Relaxed structures from a DFT study of Cl at the coincidence interface of Mo(110) with β-Si3N4(0001)

They can include metastable forms and reference structures, such as a clean host or a free molecule. Learned potentials proposed many of the starting structures, and made any amorphous part.

A slab (ClMo90N64Si48), relaxed in r2SCAN with the first 43 atoms held:
203
Lattice="0 7.7175 0 -13.6428 0 0 0 0 36.51" pbc="T T F"
N -2.222 1.028 15.489
N -11.529 1.501 15.456
N -6.637 1.457 15.515
Si -1.19 2.458 15.539
N -9.056 4.964 15.523
N -4.761 5.199 15.489
N -13.46 5.405 15.544
Si -8.401 1.648 15.637
Si -4.013 3.615 15.604
N -2.261 3.849 15.639
Si -1.586 5.47 15.646
Si -10.848 7.625 15.613
Si -7.99 6.339 15.655
N -9.079 0.025 15.752
Si -12.052 2.371 16.849
Si -2.784 0.249 16.934
Si -5.623 1.343 16.92
N -0.108 2.521 16.851
Si -5.175 6.053 16.932
N -4.514 7.683 16.855
N -8.998 2.539 17.006
N -4.45 2.666 16.996
N -11.335 4.028 17.02
Si -9.538 4.213 17.011
Si -12.49 5.491 16.966
N -6.906 6.341 17.044
N -11.491 6.929 17.059
N -2.11 6.243 17.164
Mo -10.009 7.399 18.808
Mo -0.08 2.378 18.908
Mo -10.734 2.497 18.911
Mo -8.019 2.453 18.875
Mo -2.741 2.455 18.899
Mo -0.84 5.131 18.929
Mo -3.559 5.167 18.913
Mo -12.633 7.645 18.93
Mo -7.268 7.608 18.887
Mo -5.392 2.706 18.978
Mo -6.336 5.132 18.998
Mo -1.684 7.586 19.049
Mo -4.545 7.692 19.109
Mo -11.815 4.852 19.179
Mo -9.018 5.067 19.243
Cl -11.525 6.581 5.201
N -2.414 3.734 6.509
N -9.125 0.022 6.738
N -1.879 0.231 6.821
Si -10.946 7.646 6.838
N -11.544 1.449 6.925
N -6.684 1.463 6.936
N -9.079 4.907 6.932
N -4.872 5.211 6.921
Si -3.943 3.896 7.09
N -0.114 5.194 7.15
Si -8.297 6.289 7.148
Si -8.274 1.45 7.162
Si -0.98 3.691 7.242
Si -1.338 6.436 7.181
N -4.604 0.027 8.242
Si -5.642 1.451 8.242
Si -12.062 2.285 8.236
Si -5.319 6.115 8.243
Si -2.857 0.128 8.271
N -0.211 2.619 8.325
N -4.491 2.807 8.339
N -11.394 3.914 8.278
Si -9.625 4.079 8.267
N -11.423 6.723 8.314
N -8.947 2.442 8.393
Si -12.428 5.297 8.363
N -7.09 6.37 8.379
N -2.24 6.223 8.605
N -2.284 1.007 9.728
Si -1.242 2.402 9.738
N -9.122 0.019 9.786
N -11.665 1.442 9.765
N -6.605 1.491 9.79
Si -8.371 1.632 9.832
Si -4.072 3.68 9.789
N -2.28 3.821 9.772
N -9.117 4.885 9.802
N -13.426 5.349 9.85
N -4.861 5.259 9.779
Si -8.077 6.305 9.832
Si -10.905 7.578 9.756
Si -1.56 5.421 9.909
N -4.568 0.005 11.211
Si -2.807 0.182 11.182
Si -5.612 1.429 11.2
Si -12.128 2.287 11.182
N -0.253 2.416 11.2
N -4.541 2.831 11.243
Si -9.636 4.072 11.229
Si -5.305 6.116 11.201
N -11.371 6.735 11.247
N -8.877 2.477 11.274
N -11.399 3.894 11.252
Si -12.427 5.324 11.255
N -7.071 6.308 11.269
N -2.062 6.303 11.323
N -2.284 1.023 12.64
N -11.611 1.45 12.638
Si -1.234 2.441 12.636
N -9.091 0.031 12.749
N -6.603 1.465 12.666
Si -8.366 1.637 12.706
Si -4.035 3.671 12.676
N -2.273 3.861 12.707
N -9.107 4.913 12.684
N -4.816 5.255 12.658
N -13.424 5.352 12.712
Si -1.555 5.469 12.741
Si -8.05 6.325 12.712
Si -10.85 7.577 12.68
Si -12.104 2.324 14.039
N -4.564 0 14.126
Si -2.804 0.188 14.068
Si -5.606 1.427 14.079
N -0.226 2.45 14.073
N -4.522 2.81 14.129
Si -9.607 4.086 14.118
Si -12.418 5.357 14.119
Si -5.288 6.105 14.084
N -8.863 2.483 14.162
N -11.382 3.932 14.165
N -7.045 6.316 14.163
N -2.077 6.305 14.188
N -11.357 6.762 14.166
Mo -11.742 1.154 21.085
Mo -9.006 1.197 21.112
Mo -1.76 3.773 21.105
Mo -13.57 6.315 21.148
Mo -6.297 1.237 21.183
Mo -3.564 1.242 21.164
Mo -0.848 1.191 21.211
Mo -12.67 3.708 21.195
Mo -7.19 3.766 21.234
Mo -4.476 3.81 21.185
Mo -10.844 6.342 21.193
Mo -2.663 6.335 21.178
Mo -8.095 6.409 21.231
Mo -5.405 6.357 21.187
Mo -9.903 3.721 21.25
Mo -13.575 2.459 23.394
Mo -10.842 2.463 23.404
Mo -8.109 2.474 23.422
Mo -5.375 2.487 23.408
Mo -2.659 2.493 23.403
Mo -11.761 5.049 23.409
Mo -0.838 5.046 23.394
Mo -9.032 5.058 23.431
Mo -6.302 5.053 23.419
Mo -3.567 5.062 23.401
Mo -12.658 7.613 23.407
Mo -9.946 7.63 23.399
Mo -7.208 7.636 23.4
Mo -4.475 7.634 23.413
Mo -1.75 7.627 23.392
Mo -11.758 1.188 25.629
Mo -9.027 1.192 25.643
Mo -6.298 1.198 25.641
Mo -3.566 1.196 25.63
Mo -0.84 1.193 25.624
Mo -12.665 3.762 25.632
Mo -9.938 3.762 25.634
Mo -7.206 3.767 25.643
Mo -4.477 3.77 25.641
Mo -1.748 3.764 25.627
Mo -13.577 6.336 25.63
Mo -10.847 6.338 25.644
Mo -8.119 6.342 25.645
Mo -5.387 6.346 25.639
Mo -2.657 6.338 25.633
Mo -13.576 2.476 27.871
Mo -10.849 2.48 27.879
Mo -8.121 2.479 27.88
Mo -5.386 2.477 27.879
Mo -2.658 2.476 27.873
Mo -11.759 5.049 27.874
Mo -3.569 5.05 27.875
Mo -0.841 5.05 27.875
Mo -9.028 5.054 27.883
Mo -6.298 5.05 27.88
Mo -12.668 7.624 27.875
Mo -9.942 7.623 27.878
Mo -7.209 7.625 27.881
Mo -4.48 7.621 27.878
Mo -1.753 7.622 27.874
Mo -11.762 1.192 30.003
Mo -9.031 1.193 30.006
Mo -6.299 1.189 30.004
Mo -3.567 1.192 30.005
Mo -0.843 1.192 30.004
Mo -12.666 3.764 30.005
Mo -9.942 3.762 30.005
Mo -7.208 3.765 30.005
Mo -4.476 3.764 30.003
Mo -1.748 3.764 30
Mo -13.578 6.335 30.002
Mo -10.849 6.338 30.007
Mo -8.122 6.334 30.005
Mo -5.389 6.337 30.004
Mo -2.661 6.338 30.001

A slab (ClMo90N64Si48), relaxed in r2SCAN with the first 43 atoms held:
203
Lattice="0 7.7175 0 -13.6428 0 0 0 0 36.51" pbc="T T F"
N -2.222 1.028 15.489
N -11.529 1.501 15.456
N -6.637 1.457 15.515
Si -1.19 2.458 15.539
N -9.056 4.964 15.523
N -4.761 5.199 15.489
N -13.46 5.405 15.544
Si -8.401 1.648 15.637
Si -4.013 3.615 15.604
N -2.261 3.849 15.639
Si -1.586 5.47 15.646
Si -10.848 7.625 15.613
Si -7.99 6.339 15.655
N -9.079 0.025 15.752
Si -12.052 2.371 16.849
Si -2.784 0.249 16.934
Si -5.623 1.343 16.92
N -0.108 2.521 16.851
Si -5.175 6.053 16.932
N -4.514 7.683 16.855
N -8.998 2.539 17.006
N -4.45 2.666 16.996
N -11.335 4.028 17.02
Si -9.538 4.213 17.011
Si -12.49 5.491 16.966
N -6.906 6.341 17.044
N -11.491 6.929 17.059
N -2.11 6.243 17.164
Mo -10.009 7.399 18.808
Mo -0.08 2.378 18.908
Mo -10.734 2.497 18.911
Mo -8.019 2.453 18.875
Mo -2.741 2.455 18.899
Mo -0.84 5.131 18.929
Mo -3.559 5.167 18.913
Mo -12.633 7.645 18.93
Mo -7.268 7.608 18.887
Mo -5.392 2.706 18.978
Mo -6.336 5.132 18.998
Mo -1.684 7.586 19.049
Mo -4.545 7.692 19.109
Mo -11.815 4.852 19.179
Mo -9.018 5.067 19.243
Cl -0.166 2.718 5.139
N -9.088 0.014 6.721
N -2.333 4.262 6.681
N -2.037 7.588 6.738
N -11.484 1.443 6.929
N -6.647 1.469 6.909
Si -0.735 3.583 6.872
N -9.158 4.932 6.919
N -4.956 5.275 6.891
Si -10.784 0.029 7.15
Si -3.951 4.04 7.119
N -0.064 5.197 7.119
Si -1.666 5.954 7.078
Si -8.228 1.48 7.151
Si -8.278 6.249 7.154
Si -5.602 1.477 8.226
Si -12.121 2.272 8.241
N -4.616 0.035 8.267
Si -2.858 0.04 8.252
N -0.243 2.591 8.254
N -4.419 2.834 8.288
N -11.422 3.892 8.278
Si -9.663 4.074 8.269
Si -12.487 5.279 8.347
Si -5.348 6.137 8.252
N -8.932 2.449 8.376
N -7.115 6.373 8.394
N -11.382 6.683 8.366
N -2.271 6.187 8.678
N -2.276 0.991 9.683
Si -1.248 2.409 9.682
N -9.129 0.03 9.786
N -11.685 1.424 9.764
N -6.59 1.519 9.769
Si -8.355 1.646 9.827
Si -4.044 3.682 9.791
N -2.281 3.816 9.825
N -9.132 4.882 9.798
N -4.878 5.248 9.771
Si -8.092 6.303 9.845
Si -10.906 7.571 9.828
N -13.419 5.347 9.862
Si -1.544 5.399 9.947
N -4.565 0.001 11.203
Si -2.795 0.183 11.16
Si -5.604 1.428 11.192
Si -12.145 2.282 11.184
N -0.26 2.415 11.174
N -4.54 2.828 11.234
Si -9.64 4.068 11.233
Si -5.302 6.114 11.199
N -8.871 2.477 11.268
N -11.399 3.882 11.254
Si -12.428 5.307 11.267
N -7.076 6.311 11.267
N -2.05 6.307 11.343
N -11.368 6.72 11.278
N -2.287 1.027 12.626
N -11.615 1.445 12.638
Si -1.236 2.443 12.62
N -9.092 0.031 12.747
N -6.601 1.461 12.656
Si -8.361 1.637 12.705
Si -4.032 3.668 12.674
N -2.273 3.863 12.718
N -9.108 4.911 12.682
N -13.423 5.342 12.72
N -4.819 5.251 12.654
Si -8.05 6.324 12.717
Si -10.85 7.578 12.703
Si -1.556 5.47 12.755
Si -12.109 2.323 14.041
N -4.563 0 14.12
Si -2.802 0.193 14.062
Si -5.606 1.425 14.078
N -0.227 2.448 14.065
N -4.525 2.81 14.126
Si -9.606 4.085 14.121
Si -12.418 5.35 14.126
Si -5.285 6.104 14.084
N -8.861 2.482 14.157
N -11.38 3.929 14.164
N -7.044 6.315 14.162
N -2.077 6.31 14.193
N -11.356 6.757 14.173
Mo -11.741 1.156 21.085
Mo -9.005 1.2 21.112
Mo -1.759 3.775 21.105
Mo -13.569 6.317 21.148
Mo -6.295 1.24 21.183
Mo -3.562 1.244 21.163
Mo -0.847 1.193 21.21
Mo -12.669 3.709 21.195
Mo -7.189 3.769 21.234
Mo -4.474 3.812 21.184
Mo -10.842 6.345 21.192
Mo -2.661 6.337 21.178
Mo -8.094 6.412 21.231
Mo -5.404 6.359 21.187
Mo -9.902 3.723 21.251
Mo -13.573 2.463 23.394
Mo -10.84 2.467 23.405
Mo -8.107 2.478 23.422
Mo -5.373 2.491 23.408
Mo -2.656 2.497 23.403
Mo -0.836 5.05 23.394
Mo -11.759 5.053 23.409
Mo -9.029 5.062 23.431
Mo -6.299 5.057 23.419
Mo -3.565 5.066 23.401
Mo -12.655 7.617 23.407
Mo -9.944 7.634 23.399
Mo -7.205 7.641 23.4
Mo -4.473 7.638 23.413
Mo -1.748 7.631 23.392
Mo -11.755 1.194 25.629
Mo -9.024 1.198 25.642
Mo -6.294 1.203 25.641
Mo -3.562 1.201 25.63
Mo -0.837 1.199 25.624
Mo -12.662 3.767 25.632
Mo -9.935 3.768 25.634
Mo -7.202 3.773 25.643
Mo -4.473 3.775 25.641
Mo -1.745 3.77 25.627
Mo -13.574 6.342 25.63
Mo -10.844 6.344 25.643
Mo -8.116 6.348 25.645
Mo -2.654 6.344 25.633
Mo -5.383 6.352 25.639
Mo -13.572 2.483 27.871
Mo -10.845 2.487 27.879
Mo -8.117 2.485 27.88
Mo -5.382 2.484 27.879
Mo -2.654 2.483 27.873
Mo -11.755 5.056 27.874
Mo -9.024 5.06 27.883
Mo -6.294 5.057 27.88
Mo -3.565 5.056 27.875
Mo -0.837 5.056 27.875
Mo -12.664 7.63 27.875
Mo -9.938 7.63 27.878
Mo -7.205 7.632 27.881
Mo -4.476 7.628 27.878
Mo -1.749 7.629 27.874
Mo -11.758 1.199 30.003
Mo -9.027 1.2 30.006
Mo -6.295 1.197 30.003
Mo -3.563 1.2 30.005
Mo -0.838 1.2 30.004
Mo -12.662 3.772 30.005
Mo -9.938 3.77 30.005
Mo -7.203 3.772 30.005
Mo -4.471 3.772 30.003
Mo -1.743 3.772 30
Mo -13.573 6.342 30.002
Mo -10.845 6.346 30.007
Mo -8.118 6.342 30.005
Mo -5.385 6.344 30.004
Mo -2.656 6.345 30.001

A slab (ClMo89N64Si48), relaxed in r2SCAN with the first 43 atoms held:
202
Lattice="0 7.7175 0 -13.6428 0 0 0 0 36.51" pbc="T T F"
N -2.222 1.028 15.489
N -11.529 1.501 15.456
N -6.637 1.457 15.515
Si -1.19 2.458 15.539
N -9.056 4.964 15.523
N -4.761 5.199 15.489
N -13.46 5.405 15.544
Si -8.401 1.648 15.637
Si -4.013 3.615 15.604
N -2.261 3.849 15.639
Si -1.586 5.47 15.646
Si -10.848 7.625 15.613
Si -7.99 6.339 15.655
N -9.079 0.025 15.752
Si -12.052 2.371 16.849
Si -2.784 0.249 16.934
Si -5.623 1.343 16.92
N -0.108 2.521 16.851
Si -5.175 6.053 16.932
N -4.514 7.683 16.855
N -8.998 2.539 17.006
N -4.45 2.666 16.996
N -11.335 4.028 17.02
Si -9.538 4.213 17.011
Si -12.49 5.491 16.966
N -6.906 6.341 17.044
N -11.491 6.929 17.059
N -2.11 6.243 17.164
Mo -10.009 7.399 18.808
Mo -0.08 2.378 18.908
Mo -10.734 2.497 18.911
Mo -8.019 2.453 18.875
Mo -2.741 2.455 18.899
Mo -0.84 5.131 18.929
Mo -3.559 5.167 18.913
Mo -12.633 7.645 18.93
Mo -7.268 7.608 18.887
Mo -5.392 2.706 18.978
Mo -6.336 5.132 18.998
Mo -1.684 7.586 19.049
Mo -4.545 7.692 19.109
Mo -11.815 4.852 19.179
Mo -9.018 5.067 19.243
N -2.362 4.242 6.618
N -9.1 0.045 6.715
N -2.052 7.691 6.694
N -11.546 1.458 6.889
N -6.644 1.482 6.898
N -9.165 4.96 6.915
N -4.967 5.292 6.873
Si -10.79 0.071 7.144
Si -8.222 1.502 7.147
Si -3.991 4.042 7.107
N -0.078 5.205 7.149
Si -1.654 6.111 7.054
Si -8.285 6.277 7.158
Si -0.917 3.73 7.288
Si -2.847 0.058 8.229
Si -5.604 1.476 8.223
Si -12.089 2.286 8.241
N -4.614 0.045 8.262
N -0.238 2.561 8.294
N -4.425 2.84 8.276
N -11.419 3.913 8.267
Si -9.65 4.095 8.27
Si -5.342 6.152 8.251
N -8.939 2.463 8.367
Si -12.457 5.311 8.377
N -7.115 6.39 8.387
N -11.382 6.715 8.353
N -2.303 6.177 8.648
N -2.278 0.975 9.692
Si -1.26 2.367 9.748
N -9.127 0.043 9.771
N -11.673 1.441 9.754
N -6.59 1.529 9.76
Si -8.352 1.659 9.828
Si -4.051 3.687 9.781
N -2.256 3.806 9.758
N -9.134 4.896 9.793
N -4.886 5.247 9.762
Si -8.088 6.315 9.846
Si -10.896 7.585 9.836
N -13.421 5.363 9.856
Si -1.564 5.424 9.925
Si -2.81 0.172 11.172
Si -5.605 1.431 11.193
Si -12.133 2.29 11.194
N -0.253 2.404 11.187
N -4.527 2.828 11.218
N -11.401 3.893 11.236
Si -9.639 4.078 11.238
Si -5.306 6.111 11.201
N -4.573 7.717 11.194
N -8.872 2.487 11.26
Si -12.433 5.317 11.275
N -7.078 6.315 11.261
N -2.062 6.297 11.331
N -11.371 6.731 11.27
N -2.287 1.02 12.624
N -11.608 1.452 12.633
N -6.599 1.47 12.648
Si -1.237 2.435 12.639
N -4.821 5.248 12.647
N -9.09 0.037 12.729
Si -8.36 1.644 12.706
Si -4.034 3.667 12.674
N -2.272 3.858 12.688
N -9.11 4.918 12.678
N -13.426 5.346 12.714
Si -8.049 6.328 12.721
Si -10.847 7.582 12.709
Si -1.558 5.467 12.753
Si -2.805 0.191 14.073
Si -5.609 1.425 14.085
Si -12.104 2.325 14.05
N -0.225 2.447 14.06
N -8.861 2.486 14.148
N -4.523 2.809 14.115
N -11.38 3.932 14.148
Si -9.605 4.089 14.128
Si -12.422 5.352 14.134
Si -5.284 6.101 14.091
N -4.565 7.717 14.107
N -7.044 6.316 14.152
N -2.079 6.306 14.182
N -11.357 6.759 14.163
Mo -11.743 1.156 21.085
Mo -9.008 1.2 21.114
Mo -1.758 3.775 21.104
Mo -13.567 6.315 21.147
Mo -6.296 1.242 21.184
Mo -3.564 1.247 21.158
Mo -0.847 1.191 21.208
Mo -12.668 3.709 21.194
Mo -7.191 3.769 21.233
Mo -4.473 3.815 21.185
Mo -10.842 6.345 21.192
Mo -2.659 6.339 21.181
Mo -8.094 6.413 21.229
Mo -5.405 6.359 21.184
Mo -9.901 3.724 21.253
Mo -13.571 2.462 23.397
Mo -10.843 2.468 23.404
Mo -8.109 2.478 23.425
Mo -5.375 2.49 23.404
Mo -2.653 2.492 23.403
Mo -11.76 5.049 23.413
Mo -0.834 5.045 23.392
Mo -9.034 5.065 23.434
Mo -6.302 5.057 23.42
Mo -3.567 5.061 23.395
Mo -12.655 7.616 23.411
Mo -9.942 7.637 23.393
Mo -7.206 7.641 23.395
Mo -4.475 7.638 23.409
Mo -1.75 7.626 23.383
Mo -11.747 1.187 25.627
Mo -9.03 1.199 25.636
Mo -6.296 1.206 25.635
Mo -3.566 1.204 25.62
Mo -0.83 1.207 25.628
Mo -12.658 3.769 25.639
Mo -9.934 3.768 25.635
Mo -7.203 3.774 25.639
Mo -4.473 3.775 25.638
Mo -1.748 3.77 25.621
Mo -13.571 6.336 25.622
Mo -8.12 6.349 25.648
Mo -2.648 6.349 25.627
Mo -5.386 6.351 25.629
Mo -10.852 6.333 25.655
Mo -13.584 2.455 27.842
Mo -1.767 7.595 27.82
Mo -10.874 2.505 27.893
Mo -8.118 2.483 27.863
Mo -5.38 2.489 27.879
Mo -2.643 2.471 27.883
Mo -3.563 5.048 27.857
Mo -0.816 5.027 27.879
Mo -11.759 5.057 27.891
Mo -9.026 5.061 27.886
Mo -6.292 5.055 27.883
Mo -12.68 7.631 27.876
Mo -9.95 7.631 27.882
Mo -7.203 7.636 27.873
Mo -4.48 7.626 27.863
Mo -0.84 1.12 29.998
Mo -11.719 1.24 29.999
Mo -9.028 1.232 29.998
Mo -6.301 1.234 29.993
Mo -3.571 1.177 29.979
Mo -9.844 3.771 29.99
Mo -7.235 3.79 30.006
Mo -4.41 3.765 30.001
Mo -1.764 3.799 30.003
Mo -5.367 6.317 29.991
Mo -2.64 6.338 29.966
Mo -13.6 6.389 29.961
Mo -10.834 6.438 29.957
Mo -8.095 6.384 29.995
Cl -13.466 2.728 31.538

A slab (ClMo90N64Si48, net moment 0.8 μB), relaxed in r2SCAN with the first 43 atoms held:
203
Lattice="0 7.7175 0 -13.6428 0 0 0 0 36.51" pbc="T T F"
N -2.222 1.028 15.489
N -11.529 1.501 15.456
N -6.637 1.457 15.515
Si -1.19 2.458 15.539
N -9.056 4.964 15.523
N -4.761 5.199 15.489
N -13.46 5.405 15.544
Si -8.401 1.648 15.637
Si -4.013 3.615 15.604
N -2.261 3.849 15.639
Si -1.586 5.47 15.646
Si -10.848 7.625 15.613
Si -7.99 6.339 15.655
N -9.079 0.025 15.752
Si -12.052 2.371 16.849
Si -2.784 0.249 16.934
Si -5.623 1.343 16.92
N -0.108 2.521 16.851
Si -5.175 6.053 16.932
N -4.514 7.683 16.855
N -8.998 2.539 17.006
N -4.45 2.666 16.996
N -11.335 4.028 17.02
Si -9.538 4.213 17.011
Si -12.49 5.491 16.966
N -6.906 6.341 17.044
N -11.491 6.929 17.059
N -2.11 6.243 17.164
Mo -10.009 7.399 18.808
Mo -0.08 2.378 18.908
Mo -10.734 2.497 18.911
Mo -8.019 2.453 18.875
Mo -2.741 2.455 18.899
Mo -0.84 5.131 18.929
Mo -3.559 5.167 18.913
Mo -12.633 7.645 18.93
Mo -7.268 7.608 18.887
Mo -5.392 2.706 18.978
Mo -6.336 5.132 18.998
Mo -1.684 7.586 19.049
Mo -4.545 7.692 19.109
Mo -11.815 4.852 19.179
Mo -9.018 5.067 19.243
Cl -0.181 2.696 5.133
N -9.089 0.011 6.717
N -2.333 4.247 6.679
N -2.012 7.579 6.764
N -11.491 1.437 6.925
N -6.648 1.47 6.906
Si -0.729 3.564 6.873
N -9.16 4.928 6.915
N -4.937 5.284 6.886
Si -3.956 4.033 7.122
N -0.062 5.181 7.113
Si -1.666 5.912 7.079
Si -10.785 0.026 7.151
Si -8.23 1.476 7.151
Si -8.283 6.246 7.154
Si -5.612 1.478 8.229
Si -12.117 2.264 8.244
N -4.621 0.036 8.259
Si -2.877 0.048 8.281
N -0.243 2.579 8.252
N -4.422 2.831 8.288
N -11.422 3.886 8.273
Si -9.662 4.07 8.269
Si -12.483 5.272 8.348
Si -5.352 6.133 8.252
N -8.934 2.445 8.373
N -7.115 6.367 8.389
N -11.384 6.678 8.362
N -2.244 6.207 8.668
N -2.285 1 9.687
Si -1.248 2.415 9.686
N -9.13 0.026 9.778
N -11.685 1.419 9.763
N -6.592 1.518 9.767
Si -8.358 1.643 9.829
Si -4.045 3.684 9.794
N -2.28 3.826 9.808
N -9.132 4.879 9.794
N -4.873 5.252 9.765
Si -8.093 6.299 9.845
Si -10.906 7.566 9.829
N -13.415 5.343 9.859
Si -1.536 5.405 9.95
N -4.566 0.002 11.197
Si -2.799 0.187 11.171
Si -5.606 1.429 11.195
Si -12.144 2.279 11.186
N -0.262 2.415 11.17
N -4.539 2.83 11.23
N -11.399 3.879 11.246
Si -9.64 4.066 11.235
Si -5.303 6.114 11.201
N -8.873 2.475 11.265
Si -12.427 5.304 11.27
N -7.076 6.308 11.262
N -2.048 6.311 11.338
N -11.368 6.717 11.276
N -2.288 1.029 12.627
N -11.616 1.443 12.635
Si -1.235 2.445 12.623
N -9.092 0.03 12.738
N -6.601 1.462 12.654
Si -8.362 1.636 12.707
Si -4.033 3.669 12.676
N -2.274 3.865 12.707
N -9.107 4.91 12.679
N -13.424 5.341 12.716
N -4.818 5.252 12.65
Si -8.05 6.322 12.718
Si -10.85 7.576 12.705
Si -1.556 5.471 12.757
Si -12.107 2.322 14.044
N -4.564 0 14.113
Si -2.803 0.194 14.068
Si -5.608 1.425 14.082
N -0.227 2.449 14.061
N -4.525 2.81 14.121
Si -9.606 4.085 14.125
Si -12.42 5.35 14.13
Si -5.284 6.103 14.088
N -8.862 2.482 14.153
N -11.38 3.929 14.156
N -7.044 6.315 14.157
N -2.077 6.31 14.188
N -11.356 6.756 14.169
Mo -11.742 1.156 21.085
Mo -9.005 1.2 21.111
Mo -1.759 3.775 21.105
Mo -13.569 6.317 21.148
Mo -6.295 1.24 21.183
Mo -3.563 1.244 21.163
Mo -0.848 1.192 21.209
Mo -12.669 3.709 21.194
Mo -7.19 3.769 21.233
Mo -4.475 3.812 21.184
Mo -10.842 6.345 21.192
Mo -2.662 6.337 21.178
Mo -8.094 6.412 21.231
Mo -5.404 6.359 21.187
Mo -9.903 3.724 21.252
Mo -13.574 2.463 23.394
Mo -10.84 2.467 23.404
Mo -8.107 2.478 23.422
Mo -5.373 2.491 23.408
Mo -2.657 2.496 23.402
Mo -0.836 5.049 23.394
Mo -11.759 5.053 23.41
Mo -9.03 5.062 23.431
Mo -6.3 5.057 23.419
Mo -3.565 5.065 23.401
Mo -12.656 7.617 23.407
Mo -9.944 7.634 23.399
Mo -7.206 7.64 23.4
Mo -4.473 7.638 23.413
Mo -1.748 7.63 23.392
Mo -11.755 1.193 25.629
Mo -9.024 1.197 25.642
Mo -6.295 1.203 25.641
Mo -3.563 1.201 25.63
Mo -0.837 1.198 25.624
Mo -12.662 3.767 25.632
Mo -9.936 3.767 25.634
Mo -7.203 3.772 25.643
Mo -4.474 3.775 25.641
Mo -1.746 3.769 25.627
Mo -13.575 6.341 25.63
Mo -10.844 6.343 25.643
Mo -8.117 6.347 25.645
Mo -2.654 6.343 25.633
Mo -5.384 6.351 25.639
Mo -13.573 2.482 27.871
Mo -10.845 2.486 27.879
Mo -8.118 2.484 27.88
Mo -5.383 2.483 27.879
Mo -2.655 2.482 27.873
Mo -11.756 5.055 27.874
Mo -9.024 5.059 27.883
Mo -6.295 5.056 27.88
Mo -3.566 5.055 27.875
Mo -0.838 5.055 27.875
Mo -12.665 7.629 27.875
Mo -9.938 7.629 27.878
Mo -7.206 7.631 27.881
Mo -4.477 7.627 27.877
Mo -1.749 7.628 27.874
Mo -11.758 1.198 30.003
Mo -9.027 1.2 30.006
Mo -6.295 1.196 30.003
Mo -3.564 1.199 30.005
Mo -0.839 1.199 30.004
Mo -12.662 3.771 30.005
Mo -9.939 3.769 30.005
Mo -7.204 3.771 30.004
Mo -4.472 3.771 30.003
Mo -1.744 3.771 29.999
Mo -13.574 6.342 30.002
Mo -10.846 6.345 30.007
Mo -8.119 6.341 30.005
Mo -5.385 6.343 30.004
Mo -2.657 6.344 30.001
